Relaxed structures: R-3c Ni3C(01-12) on P6/mmm LaZn5(11-21)

2 cells of Ni3C(01-12) on 1 of LaZn5(11-21), with [20-2-1] along [1-213]; the film is strained by +3.0% and −0.4% in the plane and −0.8% along its normal. The learned potential PET-MAD placed the film on the substrate, for up to three pairs of terminations. DFT then relaxed up to 6 Å on each side of the interface, with the rest of the substrate held and the rest of the film rigid, and the same atoms of each slab alone.

The interface (16 C, 6 La, 48 Ni and 30 Zn atoms), relaxed in r2SCAN+rVV10:
100
Lattice="6.8383 0 0 -0.4188 6.8255 0 0 0 38.4" pbc="T T F"
Zn 3.077 1.483 6.598
Zn 5.119 3.65 6.593
La 0.441 6.009 6.698
Zn 0.629 2.509 6.763
Zn 3.943 6.038 6.763
Zn 2.797 3.796 7.731
Zn 1.721 1.544 8.942
La 5.131 1.602 8.91
Zn 4.979 5.005 8.942
Zn 0.475 3.886 8.986
Zn 2.562 6.107 8.984
Zn 0.218 6.223 10.084
Zn 2.782 0.602 11.206
Zn 0.425 1.75 11.19
La 2.597 3.989 11.207
Zn 5.984 4.008 11.206
Zn 4.696 6.288 11.193
Zn 4.908 1.816 12.309
Zn 2.559 1.881 13.444
Zn 0.209 3.019 13.444
Zn 4.699 4.156 13.444
La 0 6.432 13.444
Zn 3.419 6.432 13.444
Zn 2.352 4.235 14.597
La 4.683 1.994 15.711
Zn 1.282 2.059 15.689
Zn 0.022 4.318 15.735
Zn 4.45 5.473 15.688
Zn 2.118 6.563 15.728
Zn -0.303 6.746 16.669
Zn 2.435 1.167 17.892
Zn 5.504 4.538 17.86
Zn 0.022 2.217 17.964
La 2.09 4.614 18.2
Zn 5.624 0.107 18.835
Zn 4.446 2.513 18.957
Ni 3.445 0.342 19.955
Ni 1.215 1.603 19.968
Ni 6.588 3.698 19.95
Ni 4.374 4.935 19.99
Ni 5.558 1.571 20.998
Ni 3.21 2.768 21.046
Ni 6.446 6.181 20.962
Ni 1.942 5.071 21.07
C 0.441 1.1 21.55
C 0.199 4.511 21.532
C 3.824 1.086 21.593
C 3.631 4.507 21.611
Ni 2.113 0.563 22.173
Ni 0.833 2.858 22.155
Ni 5.333 3.978 22.188
Ni 4.061 6.259 22.173
Ni 6.541 0.674 23.217
Ni 4.225 1.839 23.241
Ni 0.556 5.255 23.219
Ni 2.889 4.071 23.255
Ni 1.795 1.956 24.329
Ni 6.271 3.072 24.338
Ni 5.003 5.371 24.336
Ni 2.633 6.486 24.335
C 0.077 1.407 24.884
C 3.494 1.409 24.89
C -0.133 4.824 24.886
C 3.286 4.826 24.895
Ni 5.196 0.878 25.457
Ni 3.922 3.157 25.456
Ni 1.567 4.291 25.457
Ni 0.293 6.57 25.456
Ni 2.78 0.977 26.548
Ni 0.473 2.147 26.548
Ni 5.99 4.39 26.548
Ni 3.682 5.56 26.548
Ni 4.878 2.265 27.628
Ni 2.522 3.395 27.629
Ni 1.25 5.678 27.628
Ni 5.732 6.808 27.629
C 3.155 1.723 28.196
C 6.586 1.735 28.197
C 2.957 5.148 28.197
C 6.365 5.136 28.196
Ni 3.807 0.066 28.78
Ni 1.441 1.186 28.783
Ni 0.179 3.479 28.78
Ni 4.65 4.599 28.783
Ni 5.867 1.338 29.838
Ni 3.506 2.463 29.839
Ni 2.238 4.751 29.838
Ni -0.122 5.876 29.839
Ni 2.402 0.306 31.043
Ni 1.111 2.568 31.044
Ni 5.612 3.719 31.043
Ni 4.321 5.981 31.044
C 2.795 2.032 31.571
C 6.25 2.072 31.574
C 6.005 5.445 31.571
C 2.621 5.485 31.574
Ni 0.062 0.378 31.862
Ni 4.526 1.485 31.861
Ni 3.272 3.791 31.862
Ni 0.897 4.897 31.861

The strained slab of R-3c Ni3C(01-12) alone (16 C and 48 Ni atoms), relaxed in r2SCAN+rVV10:
64
Lattice="6.8383 0 0 -0.4188 6.8255 0 0 0 25.6" pbc="T T F"
Ni 3.306 0.278 6.899
Ni 1.203 1.677 6.899
Ni 6.513 3.688 6.899
Ni 4.412 5.09 6.899
Ni 5.54 1.641 7.872
Ni 3.187 2.776 7.872
Ni 1.911 5.056 7.873
Ni 6.396 6.188 7.873
C 0.412 1.107 8.374
C 3.825 1.102 8.375
C 0.197 4.514 8.373
C 3.622 4.52 8.375
Ni 0.82 2.863 9.05
Ni 2.098 0.587 9.051
Ni 5.308 4 9.051
Ni 4.029 6.276 9.05
Ni 6.525 0.689 10.073
Ni 4.2 1.852 10.072
Ni 2.896 4.102 10.073
Ni 0.571 5.264 10.072
Ni 1.792 1.975 11.19
Ni 6.255 3.085 11.191
Ni 5.002 5.388 11.19
Ni 2.626 6.498 11.192
C 0.071 1.419 11.728
C 3.495 1.424 11.727
C -0.134 4.837 11.727
C 3.281 4.832 11.728
Ni 5.191 0.892 12.302
Ni 3.917 3.171 12.3
Ni 1.563 4.305 12.302
Ni 0.288 6.584 12.3
Ni 2.775 0.991 13.393
Ni 0.468 2.161 13.393
Ni 5.985 4.404 13.393
Ni 3.677 5.574 13.393
Ni 4.874 2.279 14.473
Ni 2.518 3.409 14.474
Ni 1.245 5.692 14.473
Ni 5.727 6.822 14.474
C 3.15 1.737 15.041
C 6.581 1.749 15.042
C 6.36 5.15 15.041
C 2.952 5.162 15.042
Ni 3.802 0.08 15.625
Ni 1.436 1.2 15.628
Ni 0.174 3.493 15.625
Ni 4.646 4.613 15.628
Ni 5.862 1.352 16.683
Ni 3.501 2.477 16.683
Ni 2.233 4.765 16.683
Ni -0.127 5.89 16.683
Ni 2.398 0.32 17.887
Ni 1.106 2.582 17.889
Ni 5.607 3.733 17.887
Ni 4.316 5.995 17.889
C 2.79 2.046 18.416
C 6.245 2.086 18.419
C 2.616 5.499 18.419
C 6 5.459 18.416
Ni 0.058 0.392 18.707
Ni 4.521 1.499 18.706
Ni 3.267 3.804 18.707
Ni 0.893 4.911 18.706

The interface (16 C, 6 La, 48 Ni and 30 Zn atoms), relaxed in r2SCAN+rVV10:
100
Lattice="6.8383 0 0 -0.4188 6.8255 0 0 0 38.4" pbc="T T F"
Zn 2.89 3.696 6.554
La 5.145 1.587 7.226
Zn 0.421 3.9 7.212
Zn 2.548 6.157 7.21
Zn 1.786 1.58 7.285
Zn 4.94 4.93 7.283
Zn 0.221 6.219 8.345
Zn 2.808 0.614 9.531
Zn 0.418 1.73 9.518
Zn 5.973 3.982 9.53
Zn 4.717 6.297 9.519
La 2.544 4.04 9.591
Zn 4.915 1.808 10.647
Zn 2.559 1.881 11.779
Zn 0.209 3.019 11.779
Zn 4.699 4.156 11.779
La 0 6.432 11.779
Zn 3.419 6.432 11.779
Zn 2.349 4.222 12.915
Zn 1.27 2.03 14.05
La 4.689 2.013 14.03
Zn -0.052 4.289 13.995
Zn 4.433 5.443 14.026
Zn 2.119 6.607 14.081
Zn -0.263 6.637 15.095
La 2.037 4.39 16.244
Zn 5.468 4.37 16.207
Zn -0.033 2.133 16.322
Zn 4.18 6.728 16.321
Zn 2.373 1.187 16.365
Zn 4.633 2.283 17.622
Zn 4.036 4.816 18.294
La -0.331 6.554 18.32
Zn 3.563 0.182 18.831
Zn -0.036 3.354 18.835
Zn 2.383 2.464 18.927
Ni 2.052 4.774 19.805
Ni 5.686 1.398 19.926
Ni 4.549 3.475 20.025
Ni 1.534 0.252 20.103
Ni 4.281 5.988 20.925
Ni -0.219 4.849 20.982
Ni 3.426 1.473 21.113
Ni 1.038 2.588 21.051
C 1.49 4.375 21.546
C 5.129 0.898 21.611
C 4.908 4.337 21.59
C 1.7 0.985 21.767
Ni -0.02 0.368 22.157
Ni 5.527 2.664 22.23
Ni 3.176 3.851 22.152
Ni 1.921 6.088 22.21
Ni 0.785 3.957 23.241
Ni 5.299 5.101 23.242
Ni 4.419 0.486 23.273
Ni 2.136 1.763 23.33
Ni 6.523 1.816 24.369
Ni 4.166 2.941 24.365
Ni 2.89 5.213 24.361
Ni 0.524 6.354 24.359
C 1.378 1.272 24.94
C 4.802 1.274 24.917
C 1.167 4.686 24.913
C 4.596 4.691 24.918
Ni 3.083 0.743 25.491
Ni 1.808 3.021 25.489
Ni 6.292 4.155 25.491
Ni 5.018 6.434 25.489
Ni 0.667 0.841 26.581
Ni 5.197 2.011 26.582
Ni 3.877 4.254 26.581
Ni 1.569 5.424 26.582
Ni 2.765 2.129 27.662
Ni 0.409 3.259 27.663
Ni 5.975 5.542 27.662
Ni 3.619 6.672 27.663
C 1.042 1.587 28.23
C 4.472 1.599 28.231
C 0.844 5.012 28.231
C 4.251 5 28.23
Ni 6.165 1.05 28.817
Ni 4.904 3.343 28.814
Ni 2.537 4.463 28.817
Ni 1.275 6.756 28.814
Ni 3.753 1.202 29.872
Ni 1.393 2.327 29.872
Ni 0.125 4.615 29.872
Ni 4.602 5.74 29.872
Ni 0.289 0.17 31.076
Ni 5.836 2.432 31.078
Ni 3.499 3.583 31.076
Ni 2.207 5.845 31.078
C 0.681 1.896 31.605
C 4.136 1.936 31.608
C 0.508 5.349 31.608
C 3.891 5.309 31.605
Ni 4.787 0.242 31.896
Ni 2.413 1.349 31.895
Ni 1.159 3.655 31.896
Ni 5.622 4.761 31.895

The interface (16 C, 6 La, 48 Ni and 30 Zn atoms), relaxed in r2SCAN+rVV10:
100
Lattice="6.8383 0 0 -0.4188 6.8255 0 0 0 40.32" pbc="T T F"
Zn 3.077 1.483 7.456
Zn 5.119 3.65 7.451
Zn 0.629 2.509 7.621
La 0.441 6.009 7.556
Zn 3.943 6.038 7.622
Zn 2.797 3.796 8.589
Zn 1.721 1.544 9.8
La 5.131 1.602 9.768
Zn 0.475 3.886 9.844
Zn 4.979 5.005 9.8
Zn 2.562 6.107 9.842
Zn 0.218 6.223 10.943
Zn 0.425 1.75 12.048
Zn 2.782 0.602 12.064
La 2.597 3.989 12.065
Zn 5.984 4.008 12.064
Zn 4.696 6.288 12.051
Zn 4.908 1.816 13.167
Zn 2.559 1.881 14.302
Zn 0.209 3.019 14.302
Zn 4.699 4.156 14.302
La 0 6.432 14.302
Zn 3.419 6.432 14.302
Zn 2.341 4.222 15.45
La 4.721 2.016 16.547
Zn 1.249 2.041 16.583
Zn 0.014 4.302 16.586
Zn 4.455 5.431 16.571
Zn 2.128 6.54 16.58
Zn -0.282 6.672 17.544
Zn 2.359 1.029 18.739
Zn 5.459 4.375 18.749
Zn 4.361 6.76 18.897
Zn -0.035 1.879 19.036
La 1.999 4.495 19.041
Zn 4.311 2.342 19.705
Ni 1.8 2.136 20.906
Ni 6.317 3.332 20.928
Ni 4.995 5.53 20.907
Ni 2.743 6.777 20.923
C 0.093 1.651 21.444
C -0.109 5.081 21.395
C 3.247 5.095 21.455
C 3.491 1.682 21.556
Ni 5.235 1.127 21.934
Ni 0.306 6.796 21.896
Ni 3.888 3.433 21.974
Ni 1.56 4.567 22.018
Ni 2.75 1.197 23.148
Ni 0.475 2.416 23.104
Ni 5.99 4.662 23.087
Ni 3.695 5.819 23.113
Ni 6.165 0.242 24.162
Ni 4.873 2.515 24.173
Ni 2.526 3.645 24.197
Ni 1.25 5.926 24.191
C 6.367 5.4 24.748
C 3.16 1.98 24.771
C 6.574 1.986 24.751
C 2.952 5.396 24.758
Ni 3.804 0.314 25.333
Ni 1.434 1.45 25.336
Ni 0.166 3.733 25.318
Ni 4.656 4.86 25.326
Ni 5.849 1.566 26.406
Ni 3.542 2.735 26.406
Ni 2.221 4.978 26.406
Ni -0.087 6.148 26.406
Ni 2.402 0.554 27.501
Ni 1.128 2.83 27.5
Ni 5.612 3.966 27.501
Ni 4.338 6.243 27.5
C 2.831 2.298 28.07
C 6.248 2.297 28.07
C 2.62 5.71 28.07
C 6.04 5.71 28.07
Ni 0.062 0.635 28.613
Ni 4.529 1.749 28.615
Ni 3.272 4.048 28.613
Ni 0.901 5.162 28.615
Ni 2.115 1.88 29.722
Ni 6.621 3.035 29.723
Ni 5.325 5.293 29.722
Ni 2.992 6.448 29.723
Ni 5.486 0.849 30.756
Ni 4.228 3.149 30.756
Ni 1.858 4.262 30.756
Ni 0.6 6.562 30.756
C 2.503 2.622 31.423
C 5.906 2.604 31.425
C 2.278 6.017 31.425
C 5.713 6.034 31.423
Ni 3.146 0.946 31.916
Ni 0.779 2.063 31.917
Ni 6.356 4.359 31.916
Ni 3.989 5.476 31.917
Ni 6.629 0.039 32.909
Ni 5.105 2.053 32.907
Ni 3 3.452 32.909
Ni 1.476 5.466 32.907

The strained slab of R-3c Ni3C(01-12) alone (16 C and 48 Ni atoms), relaxed in r2SCAN+rVV10:
64
Lattice="6.8383 0 0 -0.4188 6.8255 0 0 0 25.6" pbc="T T F"
Ni 1.794 2.22 6.912
Ni 6.249 3.321 6.912
Ni 5.004 5.632 6.911
Ni 2.621 6.734 6.912
C 0.078 1.628 7.184
C 3.525 1.658 7.184
C 3.287 5.041 7.184
C -0.104 5.071 7.184
Ni 5.213 1.124 7.69
Ni 3.924 3.389 7.689
Ni 1.584 4.536 7.69
Ni 0.295 6.801 7.689
Ni 2.807 1.254 8.925
Ni 0.439 2.37 8.925
Ni 6.017 4.666 8.925
Ni 3.648 5.782 8.924
Ni 6.122 0.243 9.962
Ni 4.861 2.536 9.96
Ni 2.493 3.655 9.961
Ni 1.232 5.949 9.96
C 3.147 2.001 10.558
C 6.552 1.986 10.558
C 2.924 5.398 10.558
C 6.357 5.413 10.558
Ni 3.773 0.327 11.14
Ni 1.423 1.463 11.141
Ni 0.145 3.739 11.141
Ni 4.633 4.876 11.141
Ni 5.831 1.572 12.206
Ni 3.523 2.742 12.206
Ni 2.202 4.985 12.206
Ni -0.105 6.155 12.206
Ni 2.383 0.56 13.301
Ni 1.109 2.837 13.3
Ni 5.593 3.973 13.301
Ni 4.319 6.25 13.3
C 2.812 2.304 13.87
C 6.23 2.303 13.87
C 2.601 5.716 13.87
C 6.022 5.717 13.87
Ni 0.044 0.641 14.413
Ni 4.511 1.756 14.415
Ni 3.253 4.054 14.413
Ni 0.882 5.168 14.415
Ni 2.097 1.886 15.522
Ni 6.602 3.042 15.523
Ni 5.307 5.299 15.522
Ni 2.974 6.455 15.523
Ni 5.468 0.856 16.556
Ni 4.21 3.156 16.555
Ni 1.839 4.269 16.556
Ni 0.581 6.569 16.555
C 2.484 2.628 17.223
C 5.888 2.611 17.225
C 2.259 6.024 17.225
C 5.694 6.041 17.223
Ni 3.128 0.953 17.716
Ni 0.761 2.069 17.716
Ni 6.338 4.365 17.716
Ni 3.97 5.482 17.716
Ni 6.61 0.046 18.709
Ni 5.086 2.06 18.706
Ni 2.982 3.458 18.709
Ni 1.458 5.473 18.706
